Relaxed structures: R-3m PtCoO2(0001) on Fm-3m TaC(100)

15 cells of PtCoO2(0001) on 10 of TaC(100), with [5-720] along [01-2]; the film is strained by +0.1% and −3.7% in the plane and +0.9% along its normal. The learned potential PET-MAD placed the film on the substrate, for up to three pairs of terminations. DFT then relaxed up to 6 Å on each side of the interface, with the rest of the substrate held and the rest of the film rigid, and the same atoms of each slab alone.

The interface (60 C, 30 Co, 60 O, 30 Pt and 60 Ta atoms), relaxed in r2SCAN+rVV10:
240
Lattice="3.1504 9.4512 0 -9.4512 3.1504 0 0 0 38.4" pbc="T T F"
C -9.447 3.153 7.521
C -6.297 3.153 7.521
C -3.147 3.153 7.521
C 0.004 3.153 7.521
C -6.297 6.303 7.521
C -3.147 6.303 7.521
C 0.004 6.303 7.521
C -6.297 9.454 7.521
C -3.147 9.454 7.521
C 0.004 9.454 7.521
Ta -4.721 1.579 7.743
Ta -1.571 1.579 7.743
Ta -7.872 4.73 7.743
Ta -4.721 4.73 7.743
Ta -1.571 4.73 7.743
Ta -7.872 7.88 7.743
Ta -4.722 7.88 7.743
Ta -1.571 7.88 7.743
Ta 1.579 7.88 7.743
Ta -4.721 11.03 7.743
C -4.725 1.576 9.801
C -1.575 1.576 9.801
C -7.875 4.726 9.801
C -4.725 4.726 9.801
C -1.575 4.726 9.801
C 1.576 4.726 9.801
C -4.725 7.876 9.801
C -1.575 7.876 9.801
C 1.576 7.876 9.801
C -4.725 11.027 9.801
Ta 0 0 9.88
Ta -6.3 3.15 9.88
Ta -3.15 3.15 9.88
Ta 0 3.15 9.88
Ta -6.3 6.301 9.88
Ta -3.15 6.301 9.88
Ta 0 6.301 9.88
Ta -6.3 9.451 9.88
Ta -3.15 9.451 9.88
Ta 0 9.451 9.88
C 0 0 12.052
Ta -4.726 1.575 12.052
Ta -1.575 1.575 12.052
C -6.301 3.15 12.052
C -3.15 3.15 12.052
C 0 3.15 12.052
Ta -7.876 4.726 12.052
Ta -4.726 4.726 12.052
Ta -1.575 4.726 12.052
Ta 1.575 4.726 12.052
C -6.301 6.301 12.052
C -3.15 6.301 12.052
C 0 6.301 12.052
Ta -4.726 7.876 12.052
Ta -1.575 7.876 12.052
Ta 1.575 7.876 12.052
C -6.301 9.451 12.052
C -3.15 9.451 12.052
C 0 9.451 12.052
Ta -4.726 11.026 12.052
C -1.576 1.565 14.264
Ta -6.296 3.138 14.293
Ta -0.01 3.146 14.302
Ta -3.141 3.154 14.302
C -7.873 4.722 14.276
C -4.729 4.729 14.276
C -1.574 4.736 14.263
C 1.576 4.727 14.264
Ta -6.307 6.315 14.294
Ta -3.153 6.317 14.291
Ta 0.015 6.296 14.29
C -4.724 7.872 14.263
C -1.57 7.876 14.27
C 1.57 7.874 14.269
Ta -3.165 9.45 14.299
Ta -6.286 9.452 14.299
Ta -0.014 9.455 14.291
C -4.727 11.03 14.262
C -1.577 11.025 14.264
Ta -6.299 12.585 14.292
Ta -4.715 1.571 16.466
Ta -1.572 1.554 16.462
C -6.288 3.145 16.514
C -0.009 3.145 16.473
C -3.143 3.156 16.472
Ta -7.854 4.72 16.49
Ta -4.751 4.732 16.488
Ta -1.578 4.749 16.46
Ta 1.566 4.727 16.466
C -6.314 6.306 16.516
C -3.156 6.304 16.52
C -0.004 6.303 16.535
Ta -4.748 7.869 16.463
Ta -1.58 7.89 16.467
Ta 1.578 7.861 16.466
C -3.15 9.448 16.529
C 0.005 9.448 16.532
C -6.301 9.454 16.531
Ta -4.7 11.032 16.462
C -6.296 12.597 16.518
Ta -3.132 3.147 18.588
Ta -0.021 3.156 18.59
Ta -6.3 3.146 18.671
Ta -6.304 6.305 18.674
Ta -3.123 6.316 18.656
Ta -0.007 6.331 18.694
Ta -6.321 9.443 18.663
Ta 0.007 9.418 18.687
Ta 3.122 9.432 18.652
Ta -3.127 9.459 18.661
C -1.586 1.544 18.838
C 1.558 4.742 18.819
C -1.566 4.755 18.837
C -4.763 7.895 18.776
C -1.635 7.884 18.801
C 1.635 7.867 18.799
C -4.69 11.005 18.776
C -1.559 11.009 18.819
C -7.905 4.675 18.875
C -4.697 4.777 18.874
Pt 2.555 7.794 20.846
Pt -2.565 7.948 20.846
Pt -5.252 8.172 20.844
Pt -4.208 10.717 20.841
Pt -1.678 0.894 20.899
Pt -8.343 3.874 20.935
Pt 1.373 5.275 20.888
Pt -1.47 5.396 20.903
Pt -4.255 5.564 20.937
Pt -0.006 7.875 20.932
Pt -1.377 10.467 20.884
Pt -0.173 3.079 21.067
Pt -2.973 3.209 21.065
Pt -5.708 3.421 21.089
Pt -6.89 6.016 21.092
O -1.682 0.75 23.016
O -8.395 3.691 23.044
O 1.278 5.348 23.006
O -1.459 5.54 23.018
O -4.19 5.747 23.043
O 0 7.865 23.041
O -2.724 8.062 22.97
O -5.444 8.281 22.967
O -1.273 10.394 23.001
O -4.009 10.611 22.964
O -6.727 10.824 22.968
O -0.201 3.033 23.199
O -2.932 3.239 23.197
O -5.655 3.462 23.182
O -6.926 5.969 23.184
Co -7.096 2.738 24.044
Co 1.322 6.96 24.003
Co -1.417 7.164 24.007
Co -4.141 7.377 23.997
Co -6.861 7.594 24.041
Co 2.778 9.258 24.007
Co 0.048 9.467 24.011
Co -2.687 9.674 23.981
Co -5.407 9.893 23.974
Co -1.622 2.321 24.104
Co -4.358 2.523 24.094
Co -0.14 4.65 24.058
Co -2.871 4.851 24.068
Co -5.598 5.061 24.102
Co -8.34 5.266 24.11
O -0.312 1.37 25.048
O -3.051 1.582 25.043
O -0.095 6.273 25.016
O -2.834 6.479 25.016
O -5.541 6.696 25.035
O 1.363 8.553 25.006
O -1.377 8.764 25.001
O -4.1 8.977 24.99
O -6.812 9.207 25.003
O -2.653 11.244 25.026
O -5.378 11.473 25.004
O 1.178 3.746 25.054
O -1.553 3.945 25.058
O -4.278 4.134 25.062
O -7.018 4.324 25.059
Pt -0.306 1.414 27.038
Pt -3.036 1.624 27.038
Pt 1.165 3.724 27.038
Pt -1.566 3.934 27.038
Pt -4.296 4.144 27.038
Pt -7.027 4.354 27.038
Pt -0.096 6.244 27.038
Pt -2.826 6.454 27.038
Pt -5.556 6.664 27.038
Pt 1.374 8.555 27.038
Pt -1.356 8.764 27.038
Pt -4.086 8.975 27.038
Pt -6.816 9.185 27.038
Pt -2.616 11.285 27.038
Pt -5.346 11.495 27.038
O -0.3 1.417 29.006
O -3.03 1.628 29.006
O 1.17 3.728 29.006
O -1.56 3.938 29.006
O -4.29 4.148 29.006
O -7.021 4.358 29.006
O -0.09 6.248 29.006
O -2.82 6.458 29.006
O -5.551 6.668 29.006
O 1.38 8.558 29.006
O -1.35 8.768 29.006
O -4.08 8.978 29.006
O -6.811 9.188 29.006
O -2.61 11.289 29.006
O -5.341 11.499 29.006
Co -1.72 0.708 30.029
Co -0.249 3.018 30.029
Co -2.98 3.228 30.029
Co -5.71 3.438 30.029
Co -8.44 3.649 30.029
Co 1.221 5.329 30.029
Co -1.51 5.539 30.029
Co -4.24 5.749 30.029
Co -6.97 5.959 30.029
Co -0.039 7.849 30.029
Co -2.77 8.059 30.029
Co -5.5 8.269 30.029
Co -1.3 10.369 30.029
Co -4.03 10.579 30.029
Co -6.76 10.789 30.029
O -1.661 2.313 30.923
O -4.392 2.523 30.923
O -7.122 2.733 30.923
O -0.191 4.623 30.923
O -2.921 4.833 30.923
O -5.652 5.043 30.923
O -8.382 5.253 30.923
O 1.279 6.933 30.923
O -1.451 7.144 30.923
O -4.181 7.354 30.923
O -6.912 7.564 30.923
O 2.749 9.244 30.923
O 0.019 9.454 30.923
O -2.711 9.664 30.923
O -5.442 9.874 30.923

The strained slab of R-3m PtCoO2(0001) alone (30 Co, 60 O and 30 Pt atoms), relaxed in r2SCAN+rVV10:
120
Lattice="3.1504 9.4512 0 -9.4512 3.1504 0 0 0 23.04" pbc="T T F"
Pt -1.682 0.72 6.565
Pt -0.211 3.03 6.565
Pt -2.942 3.24 6.565
Pt -5.672 3.45 6.565
Pt -8.402 3.66 6.565
Pt 1.259 5.34 6.565
Pt -1.472 5.55 6.565
Pt -4.202 5.76 6.565
Pt -6.932 5.971 6.565
Pt -0.001 7.861 6.565
Pt -2.732 8.07 6.565
Pt -5.462 8.281 6.565
Pt -1.262 10.381 6.565
Pt -3.992 10.591 6.565
Pt -6.722 10.801 6.565
O -1.681 0.718 8.634
O -0.211 3.029 8.634
O -2.941 3.239 8.634
O -5.671 3.449 8.634
O -8.402 3.659 8.634
O 1.259 5.339 8.634
O -1.471 5.549 8.634
O -4.201 5.759 8.634
O -6.931 5.969 8.634
O 0 7.859 8.634
O -2.731 8.069 8.634
O -5.461 8.279 8.634
O -1.261 10.379 8.634
O -3.991 10.589 8.634
O -6.722 10.8 8.634
Co -1.628 2.32 9.619
Co -4.359 2.53 9.619
Co -7.089 2.74 9.619
Co -0.158 4.63 9.619
Co -2.889 4.84 9.619
Co -5.619 5.05 9.619
Co -8.349 5.26 9.619
Co 1.312 6.94 9.619
Co -1.418 7.15 9.618
Co -4.149 7.36 9.619
Co -6.879 7.57 9.619
Co 2.782 9.251 9.619
Co 0.052 9.46 9.619
Co -2.678 9.671 9.619
Co -5.409 9.881 9.619
O -0.316 1.401 10.615
O -3.046 1.611 10.615
O 1.155 3.711 10.615
O -1.576 3.921 10.615
O -4.306 4.131 10.615
O -7.037 4.341 10.615
O -0.106 6.231 10.615
O -2.836 6.441 10.615
O -5.566 6.651 10.615
O 1.365 8.541 10.615
O -1.366 8.751 10.615
O -4.096 8.961 10.615
O -6.826 9.171 10.615
O -2.626 11.272 10.615
O -5.356 11.482 10.615
Pt -0.312 1.403 12.622
Pt -3.042 1.613 12.622
Pt 1.158 3.713 12.622
Pt -1.572 3.923 12.622
Pt -4.302 4.133 12.622
Pt -7.033 4.343 12.622
Pt -0.102 6.233 12.622
Pt -2.832 6.444 12.622
Pt -5.562 6.654 12.622
Pt 1.368 8.544 12.622
Pt -1.362 8.754 12.622
Pt -4.092 8.964 12.622
Pt -6.823 9.174 12.622
Pt -2.622 11.274 12.622
Pt -5.353 11.484 12.622
O -0.306 1.407 14.591
O -3.037 1.617 14.591
O 1.164 3.717 14.591
O -1.566 3.927 14.591
O -4.297 4.137 14.591
O -7.027 4.347 14.591
O -0.096 6.237 14.591
O -2.826 6.447 14.591
O -5.557 6.657 14.591
O 1.374 8.547 14.591
O -1.356 8.758 14.591
O -4.087 8.968 14.591
O -6.817 9.178 14.591
O -2.616 11.278 14.591
O -5.347 11.488 14.591
Co -1.726 0.697 15.614
Co -0.256 3.008 15.614
Co -2.986 3.218 15.614
Co -5.716 3.428 15.614
Co -8.447 3.638 15.614
Co 1.215 5.318 15.614
Co -1.516 5.528 15.614
Co -4.246 5.738 15.614
Co -6.976 5.948 15.614
Co -0.046 7.838 15.614
Co -2.776 8.048 15.614
Co -5.506 8.258 15.614
Co -1.306 10.358 15.614
Co -4.036 10.569 15.614
Co -6.766 10.779 15.614
O -1.667 2.302 16.507
O -4.398 2.512 16.507
O -7.128 2.722 16.507
O -0.197 4.612 16.507
O -2.928 4.822 16.507
O -5.658 5.032 16.507
O -8.388 5.242 16.507
O 1.273 6.923 16.507
O -1.457 7.133 16.507
O -4.188 7.343 16.507
O -6.918 7.553 16.507
O 2.743 9.233 16.507
O 0.013 9.443 16.507
O -2.717 9.653 16.507
O -5.448 9.863 16.507
